Relaxed point defects in MgCu2I4 (P-3m1)

Each is one defect in a periodic cell, named by the atoms that it adds and removes. Nearby atoms may have rearranged, and its site needn't be the most stable one. Unless it was free, the lattice is the bulk crystal's, which may come from another functional.

One I vacancy (Cu14I27Mg7, charge +1), loosely relaxed in r2SCAN+rVV10:
48
Lattice="-8.2411 -7.137 0 -10.3014 3.5685 0 0 0 -14.0916" pbc="T T T"
Mg -8.238 -7.131 -14.058
Mg -14.415 -3.57 -14.07
Mg -10.289 -3.572 -14.058
Mg -6.181 -3.573 -14.061
Mg -12.356 0 -14.068
Mg -8.234 -0.003 -14.074
Mg -4.112 -0.002 -14.075
I -12.347 -4.756 -12.386
I -14.42 -1.201 -12.388
I -10.281 -1.184 -12.387
I -6.179 -1.191 -12.385
I -2.053 -1.178 -12.375
I -8.233 2.393 -12.39
I -8.234 -4.758 -12.334
I -6.215 1.182 -9.078
I -12.3 -2.366 -9.004
I -4.137 -2.439 -9.014
I -10.346 1.237 -8.994
I -10.459 -5.939 -8.738
I -16.414 -2.476 -8.728
I -8.155 -2.275 -8.725
Cu -8.265 -4.775 -8.409
Cu -12.692 -4.605 -7.662
Cu -2.074 -1.277 -7.746
Cu -14.313 -1.141 -7.726
Cu -10.384 -1.128 -7.749
Cu -5.86 -0.996 -7.667
Cu -8.244 2.128 -7.679
Cu -14.877 -3.33 -6.608
Cu -8.206 -0.693 -6.586
Cu -3.688 0.294 -6.616
Cu -12.467 -2.367 -6.378
Cu -4.031 -2.305 -6.39
Cu -10.215 1.094 -6.382
Cu -6.218 1.173 -6.354
I -12.321 -4.723 -5.082
I -10.357 -1.262 -5.132
I -6.159 -1.248 -5.077
I -1.951 -1.153 -5.144
I -14.487 -1.111 -5.126
I -8.271 2.397 -5.072
I -10.282 -5.938 -1.666
I -16.487 -2.381 -1.658
I -12.36 -2.388 -1.659
I -8.239 -2.401 -1.669
I -4.119 -2.387 -1.671
I -10.296 1.185 -1.661
I -6.18 1.189 -1.649

One I vacancy (Cu14I27Mg7, charge -1), relaxed in r2SCAN+rVV10:
48
Lattice="-8.2411 -7.137 0 -10.3014 3.5685 0 0 0 -14.0916" pbc="T T T"
I -12.351 -4.764 -12.469
I -14.422 -1.207 -12.468
I -10.286 -1.193 -12.465
I -6.19 -1.192 -12.471
I -2.052 -1.182 -12.458
I -8.228 2.387 -12.467
I -8.23 -4.759 -12.445
I -12.354 -2.373 -9.022
I -4.123 -2.374 -9.024
I -10.319 1.206 -9.003
I -6.192 1.189 -9.016
I -10.302 -5.918 -8.83
I -16.498 -2.383 -8.823
I -8.225 -2.366 -8.791
Cu -12.439 -4.716 -7.807
Cu -14.364 -1.186 -7.828
Cu -2.107 -1.211 -7.815
Cu -10.343 -1.131 -7.797
Cu -6.104 -1.136 -7.787
Cu -8.246 2.303 -7.795
Cu -8.239 -4.752 -7.641
Cu -12.473 -2.396 -6.404
Cu -4.086 -2.263 -6.406
Cu -10.219 1.122 -6.389
Cu -6.129 1.165 -6.403
Cu -9.452 -5.526 -5.708
Cu -6.99 -5.511 -5.718
Cu -8.239 -3.377 -5.667
I -14.563 -1.136 -5.262
I -12.223 -4.812 -5.247
I -10.299 -1.316 -5.232
I -6.291 -1.278 -5.23
I -1.958 -1.081 -5.246
I -8.229 2.521 -5.234
I -10.286 -5.953 -1.753
I -8.237 -2.406 -1.751
I -16.493 -2.374 -1.74
I -12.368 -2.387 -1.738
I -4.115 -2.382 -1.747
I -10.294 1.182 -1.744
I -6.185 1.188 -1.744
Mg -14.414 -3.575 -0.059
Mg -12.357 -0.004 -0.052
Mg -8.238 -0.002 -0.063
Mg -4.12 -0.008 -0.06
Mg -18.539 -3.567 -0.047
Mg -10.292 -3.578 -0.049
Mg -6.179 -3.575 -0.048

One Cu vacancy (Cu13I28Mg7, charge -1), relaxed in r2SCAN+rVV10:
48
Lattice="-8.2411 -7.137 0 -10.3014 3.5685 0 0 0 -14.0916" pbc="T T T"
Mg -8.24 -7.13 -14.084
Mg -14.427 -3.566 -14.084
Mg -10.298 -3.573 -14.083
Mg -6.187 -3.571 -14.084
Mg -12.362 0 -14.081
Mg -8.239 -0.007 -14.086
Mg -4.117 0.003 -14.084
I -12.364 -4.75 -12.404
I -8.24 -4.756 -12.398
I -14.417 -1.185 -12.401
I -10.297 -1.185 -12.407
I -6.175 -1.186 -12.404
I -2.056 -1.186 -12.396
I -8.243 2.374 -12.409
I -10.315 -5.941 -8.959
I -16.485 -2.39 -8.955
I -8.241 -2.381 -8.952
I -12.344 -2.373 -8.918
I -4.129 -2.402 -8.921
I -10.327 1.208 -8.92
I -6.184 1.178 -8.906
Cu -12.331 -4.777 -7.718
Cu -14.462 -1.243 -7.728
Cu -10.245 -1.199 -7.726
Cu -6.225 -1.223 -7.72
Cu -2.09 -1.124 -7.731
Cu -8.249 2.421 -7.723
Cu -10.333 -5.966 -6.402
Cu -16.443 -2.4 -6.397
Cu -12.352 -2.39 -6.354
Cu -4.127 -2.383 -6.355
Cu -8.233 -2.346 -6.396
Cu -10.287 1.192 -6.356
Cu -6.167 1.184 -6.34
I -8.236 -4.769 -5.395
I -12.357 -4.754 -5.125
I -14.407 -1.202 -5.136
I -10.296 -1.185 -5.135
I -6.169 -1.196 -5.127
I -2.063 -1.197 -5.143
I -8.236 2.369 -5.131
I -10.302 -5.95 -1.687
I -16.484 -2.382 -1.687
I -12.364 -2.385 -1.679
I -8.245 -2.385 -1.683
I -4.126 -2.383 -1.678
I -10.302 1.187 -1.675
I -6.186 1.188 -1.682

One Mg vacancy (Cu14I28Mg6, charge -2), loosely relaxed in r2SCAN+rVV10:
48
Lattice="-8.2411 -7.137 0 -10.3014 3.5685 0 0 0 -14.0916" pbc="T T T"
I -6.176 -1.186 -12.474
I -12.357 -4.749 -12.406
I -8.239 -4.715 -12.393
I -14.419 -1.18 -12.4
I -10.301 -1.181 -12.408
I -2.095 -1.196 -12.385
I -8.199 2.365 -12.372
I -10.304 -5.943 -8.951
I -16.487 -2.378 -8.954
I -12.364 -2.378 -8.955
I -4.13 -2.375 -8.951
I -10.306 1.196 -8.951
I -6.186 1.187 -8.952
I -8.241 -2.372 -8.949
Cu -12.37 -4.757 -7.721
Cu -8.244 -4.755 -7.719
Cu -14.426 -1.185 -7.722
Cu -10.304 -1.189 -7.721
Cu -6.185 -1.188 -7.718
Cu -2.066 -1.189 -7.721
Cu -8.245 2.381 -7.721
Cu -10.298 -5.947 -6.38
Cu -16.476 -2.378 -6.381
Cu -12.358 -2.379 -6.383
Cu -8.238 -2.378 -6.38
Cu -4.116 -2.38 -6.381
Cu -10.297 1.19 -6.38
Cu -6.173 1.19 -6.381
I -12.359 -4.754 -5.152
I -14.413 -1.189 -5.152
I -10.299 -1.192 -5.152
I -8.235 -4.761 -5.147
I -6.177 -1.189 -5.146
I -2.056 -1.187 -5.149
I -8.238 2.376 -5.15
I -10.335 -5.92 -1.733
I -16.454 -2.367 -1.727
I -8.248 -2.382 -1.695
I -4.121 -2.378 -1.69
I -10.301 1.164 -1.721
I -6.186 1.194 -1.7
I -12.361 -2.374 -1.62
Mg -10.243 -3.67 -0.004
Mg -6.241 -3.672 -0.012
Mg -14.54 -3.562 -0.001
Mg -4.002 0.005 -0.011
Mg -12.301 0.113 0.001
Mg -8.298 0.112 -0.007

One interstitial I atom (Cu14I29Mg7, charge +1), loosely relaxed in r2SCAN+rVV10:
50
Lattice="-8.2411 -7.137 0 -10.3014 3.5685 0 0 0 -14.0916" pbc="T T T"
I -8.248 -4.757 -12.913
I -10.308 -1.168 -12.707
I -6.147 -1.175 -12.7
I -12.337 -4.737 -12.565
I -14.45 -1.156 -12.571
I -2.045 -1.17 -12.62
I -8.27 2.385 -12.571
I -8.242 -3.139 -10.299
I -10.334 -6.045 -8.97
I -16.439 -2.477 -8.955
I -4.161 -2.473 -9.036
I -12.311 -2.447 -9.044
I -10.307 1.138 -9.037
I -6.179 1.133 -9.033
Cu -12.383 -4.799 -7.784
Cu -14.353 -1.251 -7.798
Cu -2.1 -1.295 -7.788
Cu -8.244 2.29 -7.763
I -8.225 -2.27 -7.705
Cu -8.244 -5.41 -7.568
Cu -10.633 -1.031 -7.64
Cu -5.813 -1.027 -7.63
Cu -10.388 -6.034 -6.359
Cu -4.054 -2.476 -6.437
Cu -12.429 -2.443 -6.444
Cu -10.293 1.214 -6.434
Cu -6.147 1.222 -6.432
Cu -16.435 -2.521 -6.341
I -12.356 -4.762 -5.189
I -2.059 -1.264 -5.195
I -14.458 -1.238 -5.207
I -8.215 2.248 -5.177
I -8.251 -4.982 -5.021
I -10.484 -1.148 -5.039
I -5.973 -1.127 -5.027
Cu -8.216 -2.372 -4.8
I -8.241 -2.372 -1.958
I -10.328 -5.962 -1.875
I -12.451 -2.371 -1.867
I -4.07 -2.378 -1.881
I -10.313 1.145 -1.899
I -16.46 -2.406 -1.842
I -6.171 1.232 -1.821
Mg -6.077 -3.554 -0.282
Mg -10.417 -3.543 -0.289
Mg -10.303 3.441 -0.283
Mg -12.39 0.011 -0.17
Mg -4.099 0.038 -0.179
Mg -8.225 0.054 -0.195
Mg -14.438 -3.564 -0.1

One interstitial I atom (Cu14I29Mg7, charge -1), loosely relaxed in r2SCAN+rVV10:
50
Lattice="-8.2411 -7.137 0 -10.3014 3.5685 0 0 0 -14.0916" pbc="T T T"
Mg -6.157 -3.596 -14.079
Mg -14.374 -3.61 -14.03
Mg -4.058 -0.053 -13.978
Mg -8.189 -0.043 -14.026
I -8.292 -4.769 -12.497
I -10.287 -1.258 -12.467
I -2.019 -1.192 -12.456
I -12.301 -4.757 -12.355
I -14.333 -1.186 -12.44
I -8.234 2.367 -12.364
I -6.177 -1.276 -12.321
I -6.341 -5.187 -9.468
I -11.172 0.844 -9.389
I -12.72 -2.48 -8.959
I -8.559 -2.142 -8.965
I -10.533 -5.753 -8.856
I -4.482 -1.999 -8.89
I -6.505 1.337 -8.805
Cu -14.61 -0.907 -8.029
Cu -10.718 -1.237 -7.872
Cu -8.378 -4.55 -7.849
Cu -2.304 -1.069 -7.799
Cu -6.581 -0.958 -7.664
Cu -12.773 -4.723 -7.586
I -9.489 2.98 -7.339
Cu -16.54 -1.888 -6.808
Cu -15.209 -4.022 -6.702
Cu -11.01 0.913 -6.726
Cu -9.797 -6.228 -6.39
Cu -3.914 -2.557 -6.408
Cu -8.234 -2.389 -6.395
Cu -12.208 -2.612 -6.324
Cu -5.964 0.988 -6.04
I -14.396 -1.405 -5.383
I -10.292 -1.113 -5.268
I -6.081 -1.423 -5.153
I -12.009 -4.905 -5.12
I -8.133 -4.653 -5.11
I -2.146 -1.284 -5.001
I -7.628 2.122 -4.382
I -10.26 -6.009 -1.717
I -12.357 -2.445 -1.731
I -8.192 -2.377 -1.702
I -4.095 -2.428 -1.666
I -10.235 1.139 -1.669
I -16.419 -2.401 -1.637
I -6.031 1.076 -1.473
Mg -10.293 -3.611 -0.087
Mg -12.312 -0.042 -0.052
Mg -10.253 3.538 -0.036

One interstitial Cu atom (Cu15I28Mg7, charge +1), loosely relaxed in r2SCAN+rVV10:
50
Lattice="-8.2411 -7.137 0 -10.3014 3.5685 0 0 0 -14.0916" pbc="T T T"
I -14.424 -1.199 -12.492
I -12.373 -4.767 -12.418
I -8.239 -4.755 -12.406
I -10.298 -1.193 -12.422
I -6.184 -1.206 -12.431
I -2.054 -1.202 -12.408
I -8.231 2.372 -12.424
Cu -14.437 -1.284 -9.953
I -10.316 -5.975 -8.964
I -8.244 -2.401 -8.978
I -4.125 -2.344 -8.951
I -6.188 1.148 -8.969
I -10.312 1.183 -8.972
I -16.566 -2.443 -8.95
I -12.296 -2.442 -8.949
Cu -12.39 -4.868 -7.713
Cu -8.357 -4.709 -7.717
Cu -6.261 -1.192 -7.713
Cu -1.995 -1.179 -7.706
Cu -10.213 -1.136 -7.717
Cu -8.228 2.268 -7.719
Cu -14.416 -1.125 -7.556
Cu -10.303 -5.958 -6.371
Cu -16.455 -2.39 -6.374
Cu -12.373 -2.385 -6.371
Cu -8.246 -2.393 -6.38
Cu -4.116 -2.36 -6.353
Cu -10.288 1.179 -6.376
Cu -6.176 1.167 -6.372
I -12.356 -4.766 -5.16
I -8.226 -4.787 -5.171
I -10.307 -1.211 -5.167
I -6.181 -1.21 -5.16
I -2.059 -1.206 -5.154
I -8.238 2.367 -5.165
I -14.415 -1.209 -5.081
I -10.308 -5.96 -1.695
I -16.471 -2.383 -1.668
I -12.377 -2.39 -1.665
I -8.275 -2.378 -1.72
I -4.127 -2.397 -1.668
I -6.18 1.14 -1.714
I -10.274 1.201 -1.726
Mg -14.423 -3.675 -0.055
Mg -6.27 -3.531 -0.054
Mg -12.275 0.039 -0.052
Mg -10.312 -3.585 -0.007
Mg -8.242 -0.009 -0.021
Mg -4.113 -0.012 -0.008
Mg -0.002 0.002 -0.009

I in place of one Cu atom (Cu13I29Mg7, charge +2), loosely relaxed in r2SCAN+rVV10:
49
Lattice="-8.2411 -7.137 0 -10.3014 3.5685 0 0 0 -14.0916" pbc="T T T"
Mg -14.322 -3.569 -14.075
Mg -8.206 0.033 -14.069
Mg -6.132 -3.59 -14.046
Mg -18.407 -3.609 -13.949
Mg -10.239 -3.468 -13.939
Mg -4.23 -0.1 -13.948
I -12.327 -4.762 -12.38
I -14.332 -1.178 -12.419
I -2.036 -1.209 -12.404
I -10.291 -1.113 -12.381
I -8.149 2.339 -12.368
I -8.172 -4.758 -12.338
I -6.186 -1.218 -12.33
I -16.296 -2.508 -9.184
I -8.244 -2.216 -9.184
I -10.453 -6.038 -9.126
I -12.258 -2.409 -9.058
I -4.13 -2.498 -9.043
I -6.227 1.132 -9.016
I -10.349 1.228 -9.016
Cu -12.443 -4.802 -7.954
Cu -14.356 -1.355 -7.938
Cu -6.157 -1.297 -7.936
Cu -10.271 -1.225 -7.904
Cu -2.116 -1.244 -7.91
Cu -8.308 2.362 -7.872
Cu -16.161 -2.515 -6.595
Cu -8.19 -1.98 -6.592
Cu -2.646 0.872 -6.62
Cu -4.16 -2.261 -6.468
Cu -12.299 -2.23 -6.459
I -8.06 -4.627 -6.438
Cu -10.314 1.298 -6.436
Cu -6.239 1.36 -6.442
I -12.45 -4.676 -5.296
I -14.384 -1.158 -5.29
I -10.255 -1.164 -5.261
I -6.168 -1.1 -5.271
I -2.115 -1.256 -5.235
I -8.315 2.444 -5.223
I -8.984 -5.164 -3.884
I -12.26 -2.403 -1.68
I -4.105 -2.369 -1.676
I -10.259 1.238 -1.679
I -6.116 1.173 -1.65
I -16.382 -2.413 -1.59
I -8.191 -2.317 -1.568
I -10.295 -5.965 -1.344
Mg -12.325 0.012 -0.052

I in place of one Cu atom (Cu13I29Mg7, charge -2), loosely relaxed in r2SCAN+rVV10:
49
Lattice="-8.2411 -7.137 0 -10.3014 3.5685 0 0 0 -14.0916" pbc="T T T"
Mg -6.179 -3.564 -14.052
Mg -8.245 -7.129 -14.045
Mg -14.377 -3.58 -13.975
Mg -10.306 -3.548 -14.046
Mg -4.15 -0.02 -14.011
Mg -8.256 0.059 -13.987
I -8.239 -4.745 -12.352
I -2.044 -1.253 -12.406
I -10.39 -1.156 -12.394
I -14.364 -1.122 -12.393
I -12.405 -4.691 -12.345
I -6.099 -1.168 -12.349
I -8.275 2.315 -12.329
I -10.794 -6.184 -9.352
I -16.013 -2.677 -9.342
I -8.22 -1.868 -9.344
I -4.256 -2.602 -8.961
I -10.47 1.385 -8.959
I -12.12 -2.379 -8.934
I -6.211 1.175 -8.849
Cu -2.378 -1.139 -7.862
Cu -12.377 -4.741 -7.777
Cu -14.319 -1.454 -7.834
Cu -6.156 -1.224 -7.779
Cu -10.125 -0.98 -7.848
Cu -8.326 2.372 -7.817
I -8.242 -4.782 -7.284
Cu -10.419 -6.018 -6.695
Cu -16.379 -2.462 -6.666
Cu -8.237 -2.272 -6.689
Cu -12.458 -2.464 -6.353
Cu -4.137 -2.288 -6.369
Cu -10.167 1.131 -6.372
Cu -6.102 1.142 -6.262
I -10.276 -1.264 -5.266
I -14.491 -1.204 -5.254
I -2.014 -1.151 -5.281
I -12.234 -4.817 -5.175
I -6.268 -1.274 -5.186
I -8.205 2.441 -5.21
I -8.177 -4.748 -3.842
I -12.328 -2.39 -1.711
I -4.16 -2.405 -1.709
I -10.309 1.25 -1.712
I -6.177 1.194 -1.639
I -10.423 -5.997 -1.498
I -16.347 -2.468 -1.475
I -8.244 -2.216 -1.482
Mg -12.364 0.007 -0.065

I in place of one Cu atom (Cu13I29Mg7, charge +1, atomic moments summing to 0.9 μB), loosely relaxed in r2SCAN+rVV10:
49
Lattice="-8.2411 -7.137 0 -10.3014 3.5685 0 0 0 -14.0916" pbc="T T T"
Mg -14.322 -3.567 -14.065
Mg -8.206 0.037 -14.064
Mg -18.431 -3.602 -13.951
Mg -6.128 -3.582 -14.041
Mg -10.25 -3.487 -13.945
Mg -4.198 -0.079 -13.948
I -12.34 -4.758 -12.363
I -14.34 -1.173 -12.416
I -2.034 -1.22 -12.39
I -10.281 -1.114 -12.376
I -8.15 2.349 -12.367
I -8.166 -4.744 -12.342
I -6.191 -1.207 -12.331
I -16.302 -2.505 -9.195
I -8.239 -2.222 -9.196
I -10.449 -6.037 -9.118
I -4.138 -2.485 -9.067
I -12.273 -2.394 -9.074
I -6.228 1.144 -9.037
I -10.336 1.207 -9.025
Cu -12.459 -4.765 -7.947
Cu -14.358 -1.318 -7.923
Cu -6.148 -1.259 -7.92
Cu -2.119 -1.264 -7.908
Cu -10.271 -1.21 -7.895
Cu -8.28 2.358 -7.859
Cu -16.15 -2.529 -6.604
Cu -8.191 -1.965 -6.601
Cu -2.751 0.813 -6.644
Cu -12.31 -2.263 -6.485
Cu -4.153 -2.293 -6.494
Cu -6.235 1.33 -6.46
I -8.036 -4.614 -6.425
Cu -10.305 1.259 -6.449
I -12.446 -4.677 -5.282
I -14.386 -1.154 -5.278
I -10.263 -1.174 -5.252
I -6.157 -1.105 -5.261
I -2.106 -1.258 -5.237
I -8.309 2.432 -5.218
I -8.931 -5.137 -3.912
I -12.266 -2.396 -1.669
I -4.104 -2.371 -1.662
I -10.26 1.237 -1.667
I -16.386 -2.412 -1.568
I -8.193 -2.33 -1.564
I -6.117 1.182 -1.632
I -10.295 -5.967 -1.373
Mg -12.323 0.014 -0.037

I in place of one Cu atom (Cu13I29Mg7, charge -1, atomic moments summing to 0.7 μB), relaxed in r2SCAN+rVV10:
49
Lattice="-8.2411 -7.137 0 -10.3014 3.5685 0 0 0 -14.0916" pbc="T T T"
Mg -14.36 -3.581 -13.98
Mg -6.159 -3.559 -13.998
Mg -10.311 -3.545 -14.003
Mg -4.158 -0.027 -13.992
Mg -8.249 0.066 -13.981
Mg -10.305 3.561 -14.003
I -2.056 -1.243 -12.392
I -14.358 -1.146 -12.386
I -10.357 -1.15 -12.386
I -12.385 -4.713 -12.342
I -8.237 -4.747 -12.345
I -6.132 -1.167 -12.34
I -8.247 2.345 -12.34
I -10.625 -6.092 -9.295
I -16.18 -2.56 -9.285
I -8.237 -2.063 -9.294
I -4.209 -2.513 -9.026
I -12.222 -2.374 -8.988
I -6.204 1.183 -8.982
I -10.413 1.308 -9.012
Cu -14.355 -1.317 -7.854
Cu -2.261 -1.171 -7.894
Cu -10.203 -1.062 -7.879
Cu -8.286 2.351 -7.856
Cu -12.404 -4.747 -7.829
Cu -6.169 -1.192 -7.842
I -8.253 -4.79 -6.853
Cu -10.552 -6.088 -6.685
Cu -16.254 -2.536 -6.681
Cu -8.234 -2.142 -6.685
Cu -12.445 -2.434 -6.412
Cu -4.113 -2.349 -6.444
Cu -10.208 1.125 -6.435
Cu -6.127 1.152 -6.402
I -10.286 -1.254 -5.267
I -2.025 -1.179 -5.285
I -12.298 -4.798 -5.209
I -14.479 -1.2 -5.246
I -6.219 -1.25 -5.234
I -8.219 2.401 -5.238
I -8.193 -4.734 -3.861
I -12.331 -2.393 -1.676
I -4.151 -2.396 -1.673
I -10.296 1.232 -1.673
I -6.178 1.195 -1.613
I -10.41 -5.994 -1.473
I -16.362 -2.452 -1.457
I -8.239 -2.24 -1.46
Mg -12.357 0.007 -0.045

I in place of one Cu atom (Cu13I29Mg7, charge +3, atomic moments summing to 0.9 μB), loosely relaxed in r2SCAN+rVV10:
49
Lattice="-8.2411 -7.137 0 -10.3014 3.5685 0 0 0 -14.0916" pbc="T T T"
Mg -14.396 -3.648 -14.086
Mg -4.154 -0.128 -14.09
Mg -8.258 0.157 -13.952
Mg -10.339 3.508 -14.049
Mg -10.422 -3.728 -13.925
Mg -6.09 -3.732 -13.915
I -14.327 -1.283 -12.367
I -2.08 -1.299 -12.424
I -10.313 -1.226 -12.415
I -6.193 -1.248 -12.384
I -12.445 -4.871 -12.349
I -8.26 -4.856 -12.319
I -8.257 2.392 -12.324
I -10.503 -6.132 -9.186
I -16.26 -2.537 -9.169
I -8.256 -2.25 -9.21
I -12.265 -2.477 -9.053
I -4.091 -2.533 -9.049
I -6.211 1.106 -8.987
I -10.335 1.25 -8.985
Cu -6.144 -1.401 -8
Cu -10.291 -1.255 -7.972
Cu -12.397 -4.9 -7.937
Cu -14.353 -1.367 -7.934
Cu -2.122 -1.224 -7.859
Cu -8.248 2.342 -7.852
Cu -8.212 -1.856 -6.657
Cu -10.548 -6.057 -6.592
Cu -16.19 -2.52 -6.58
Cu -4.122 -2.273 -6.457
Cu -12.318 -2.155 -6.461
I -8.228 -4.866 -6.411
Cu -10.317 1.402 -6.385
Cu -6.139 1.478 -6.403
I -6.149 -1.027 -5.362
I -12.286 -4.627 -5.292
I -14.42 -1.135 -5.288
I -10.283 -1.025 -5.328
I -2.127 -1.14 -5.219
I -8.239 2.456 -5.191
I -8.245 -3.798 -3.821
I -12.325 -2.488 -1.69
I -4.193 -2.497 -1.693
I -10.294 1.134 -1.689
I -6.215 1.103 -1.668
I -10.365 -6.052 -1.601
I -16.462 -2.487 -1.584
I -8.26 -2.428 -1.299
Mg -12.364 -0.071 -0.071

I in place of one Mg atom (Cu14I29Mg6, charge -1), relaxed in r2SCAN+rVV10:
49
Lattice="-8.2411 -7.137 0 -10.3014 3.5685 0 0 0 -14.0916" pbc="T T T"
Mg -6.179 -3.669 -13.959
Mg -12.29 0.035 -13.985
Mg -8.343 -0.018 -13.954
Mg -10.233 -3.641 -13.905
Mg -14.391 -3.76 -13.822
Mg -4.167 -0.189 -13.846
I -8.213 -4.817 -12.371
I -2.037 -1.221 -12.401
I -8.262 2.327 -12.384
I -10.311 -1.256 -12.255
I -6.242 -1.28 -12.283
I -14.397 -1.249 -12.316
I -12.31 -4.862 -12.249
I -10.315 -5.936 -8.964
I -16.487 -2.372 -8.983
I -12.363 -2.358 -8.992
I -8.238 -2.339 -8.986
I -4.127 -2.337 -8.958
I -10.322 1.219 -8.932
I -6.21 1.209 -8.947
Cu -12.38 -4.738 -7.774
Cu -8.247 -4.73 -7.808
Cu -14.432 -1.168 -7.798
Cu -10.304 -1.177 -7.747
Cu -6.191 -1.169 -7.712
Cu -2.076 -1.163 -7.7
Cu -8.26 2.405 -7.709
Cu -10.31 -5.92 -6.384
Cu -16.469 -2.355 -6.403
Cu -12.335 -2.329 -6.423
Cu -8.231 -2.296 -6.42
Cu -4.115 -2.289 -6.385
Cu -10.309 1.23 -6.357
Cu -6.216 1.217 -6.375
I -12.39 -4.697 -5.197
I -8.237 -4.676 -5.241
I -10.295 -1.16 -5.165
I -14.399 -1.123 -5.222
I -6.179 -1.144 -5.123
I -2.058 -1.135 -5.117
I -8.256 2.429 -5.128
I -8.213 -6.329 -1.877
I -15.724 -2.404 -1.872
I -11.011 -5.909 -1.815
I -10.275 0.764 -1.716
I -8.211 -2.514 -1.56
I -4.125 -2.437 -1.572
I -12.313 -2.462 -1.451
I -6.254 1.035 -1.521

I in place of one Mg atom (Cu14I29Mg6, charge -3), loosely relaxed in r2SCAN+rVV10:
49
Lattice="-8.2411 -7.137 0 -10.3014 3.5685 0 0 0 -14.0916" pbc="T T T"
Mg -12.303 -0.084 -14.039
Mg -8.487 -0.051 -13.959
Mg -6.498 -3.855 -13.73
I -2.144 -1.275 -12.475
I -12.333 -5.012 -12.449
I -14.502 -1.43 -12.427
I -8.064 2.235 -12.354
I -6.219 -1.337 -12.307
I -10.394 -1.069 -12.181
I -8.526 -4.35 -11.717
I -12.444 -2.251 -9.093
I -4.197 -2.151 -9.07
I -10.419 1.354 -9.12
I -16.582 -2.195 -8.967
I -6.264 1.314 -8.954
I -10.365 -5.766 -8.778
I -8.294 -2.187 -8.685
Cu -14.467 -0.967 -7.92
Cu -8.407 2.532 -7.885
Cu -12.528 -4.553 -7.758
Cu -2.105 -1.084 -7.768
Cu -10.525 -0.952 -7.833
Cu -6.164 -1.032 -7.622
Cu -8.264 -4.623 -7.55
Cu -12.323 -2.283 -6.499
Cu -4.092 -2.237 -6.502
Cu -10.312 1.267 -6.534
Cu -16.482 -2.31 -6.394
Cu -6.075 1.248 -6.367
Cu -10.204 -5.853 -6.203
Cu -8.022 -2.386 -6.13
I -14.369 -1.035 -5.364
I -8.255 2.382 -5.327
I -12.347 -4.593 -5.179
I -2.004 -1.167 -5.195
I -10.264 -1.125 -5.245
I -6.034 -1.073 -5.033
I -8.142 -4.74 -4.95
I -15.278 -2.907 -2.562
I -2.735 0.86 -2.118
I -10.376 0.988 -1.73
I -4.278 -2.81 -1.562
I -8.258 -2.475 -1.501
I -6.373 0.758 -1.546
I -11.943 -2.624 -1.309
I -7.777 -6.09 -0.657
Mg -9.992 -4.459 -0.096
Mg -14.375 -3.819 -0.118
Mg -4.205 -0.348 -0.027

I in place of one Mg atom (Cu14I29Mg6, charge -2, atomic moments summing to 0.7 μB), loosely relaxed in r2SCAN+rVV10:
49
Lattice="-8.2411 -7.137 0 -10.3014 3.5685 0 0 0 -14.0916" pbc="T T T"
Mg -8.412 0.002 -14.015
Mg -6.341 -3.662 -13.809
I -12.399 -4.862 -12.434
I -14.464 -1.342 -12.441
I -2.105 -1.212 -12.438
I -6.197 -1.288 -12.337
I -10.41 -1.138 -12.338
I -8.038 2.149 -12.242
I -8.588 -4.389 -11.83
I -10.456 1.272 -9.095
I -16.616 -2.273 -9.032
I -12.461 -2.33 -9.046
I -4.2 -2.246 -9.013
I -6.262 1.233 -8.905
I -10.39 -5.855 -8.809
I -8.312 -2.255 -8.754
Cu -14.544 -1.074 -7.903
Cu -8.446 2.478 -7.925
Cu -10.515 -1.036 -7.821
Cu -12.517 -4.644 -7.724
Cu -2.112 -1.128 -7.709
Cu -8.288 -4.683 -7.624
Cu -6.195 -1.125 -7.625
Cu -16.444 -2.37 -6.462
Cu -12.265 -2.395 -6.463
Cu -10.329 1.198 -6.514
Cu -4.076 -2.312 -6.449
Cu -6.013 1.124 -6.326
Cu -10.196 -5.96 -6.244
Cu -8.054 -2.439 -6.201
I -14.332 -1.143 -5.357
I -8.226 2.318 -5.375
I -10.243 -1.187 -5.232
I -12.312 -4.701 -5.142
I -2.004 -1.219 -5.131
I -8.13 -4.809 -5.041
I -6.062 -1.19 -5.033
I -15.672 -2.776 -2.468
I -10.741 -6.031 -1.923
I -10.309 1.088 -1.732
I -4.233 -2.628 -1.62
I -8.27 -2.486 -1.553
I -12.16 -2.446 -1.554
I -6.269 0.883 -1.602
I -7.506 -6.071 -0.328
Mg -14.471 -3.746 -0.059
Mg -10.254 -3.909 -0.008
Mg -4.109 -0.183 -0.007
Mg -12.304 0.044 -0.005

Cu in place of one I atom (Cu15I27Mg7, charge -2), relaxed in r2SCAN+rVV10:
49
Lattice="-8.2411 -7.137 0 -10.3014 3.5685 0 0 0 -14.0916" pbc="T T T"
I -12.301 -4.809 -12.504
I -8.196 -4.797 -12.511
I -10.274 -1.256 -12.516
I -14.377 -1.238 -12.472
I -6.139 -1.242 -12.513
I -2.027 -1.231 -12.5
I -8.216 2.316 -12.467
I -4.151 -2.411 -9.106
I -8.208 -2.275 -9.066
I -10.364 -6.024 -9.026
I -10.298 1.188 -9.016
I -6.197 1.301 -9.021
I -12.408 -2.299 -8.753
I -16.619 -2.329 -8.608
Cu -6.121 -1.114 -7.964
Cu -2.127 -1.265 -7.892
Cu -12.334 -4.854 -7.755
Cu -14.497 -1.081 -7.701
Cu -10.087 -1.126 -7.689
Cu -8.273 2.324 -7.714
Cu -7.645 -5.015 -6.654
Cu -10.054 -5.031 -6.538
Cu -11.264 -2.975 -6.462
Cu -4.175 -2.335 -6.454
Cu -6.339 1.048 -6.417
Cu -10.441 1.327 -6.435
Cu -8.841 -2.946 -6.266
I -6.458 -1.401 -5.42
I -2.183 -0.943 -5.343
I -12.627 -4.854 -5.124
I -14.441 -1.116 -5.149
I -8.33 2.351 -5.15
I -10.471 -0.916 -5.047
Cu -8.649 -4.739 -4.582
Cu -16.828 -2.12 -4.579
I -10.237 -5.985 -1.833
I -8.203 -2.467 -1.816
I -12.323 -2.431 -1.767
I -4.081 -2.433 -1.786
I -6.174 1.117 -1.78
I -10.288 1.156 -1.754
I -16.395 -2.449 -1.743
Mg -14.369 -3.64 -0.06
Mg -10.254 -3.627 -0.119
Mg -6.134 -3.613 -0.103
Mg -12.332 -0.056 -0.083
Mg -8.217 -0.066 -0.098
Mg -4.083 -0.048 -0.123
Mg -10.263 3.525 -0.091
